Relaxed crystal structures

NaGaS2 (Pna21), relaxed in PBE:
{"group": "Pna2_1", "cell": {"a": 6.661, "b": 8.937, "c": 6.482}, "sites": [["Na", "4a", 0.0727, 0.6186, 0.99], ["Ga", "4a", 0.0609, 0.1263, 0.0096], ["S", "4a", 0.0323, 0.0972, 0.3628], ["S", "4a", 0.1052, 0.6581, 0.4169]]}

CsGaSi2S6 (P1), relaxed in PBE:
{"group": "P1", "cell": {"a": 6.539, "b": 6.341, "c": 6.559, "alpha": 98.58, "beta": 101.54, "gamma": 101.32}, "sites": [["Cs", "1a", 0, 0, 0], ["Ga", "1a", 0.2178, 0.474, 0.6211], ["Si", "1a", 0.6232, 0.2218, 0.4725], ["Si", "1a", 0.4637, 0.6405, 0.2091], ["S", "1a", 0.4308, 0.7399, 0.909], ["S", "1a", 0.8892, 0.4193, 0.7154], ["S", "1a", 0.7182, 0.9096, 0.416], ["S", "1a", 0.5893, 0.3468, 0.1794], ["S", "1a", 0.1692, 0.5932, 0.303], ["S", "1a", 0.3374, 0.1573, 0.5821]]}

LiGaGe2Se6 (Cc), relaxed in PBE:
{"group": "Cc", "cell": {"a": 7.625, "b": 24.487, "c": 7.317, "beta": 120.11}, "sites": [["Li", "4a", 0.655, 0.861, 0.67], ["Ga", "4a", -0.0099, 0.8792, 0.1683], ["Ge", "4a", 0.1281, 0.0142, 0.4053], ["Ge", "4a", 0.8331, 0.7414, 0.9135], ["Se", "4a", 0.8407, 0.9564, 0.2475], ["Se", "4a", 0.7107, 0.8123, 1.0421], ["Se", "4a", 0.265, 0.846, 0.5063], ["Se", "4a", 0.0396, 0.8907, 0.8671], ["Se", "4a", 0.3605, 0.0039, 0.2745], ["Se", "4a", 0.1964, 0.7426, 1.0371]]}
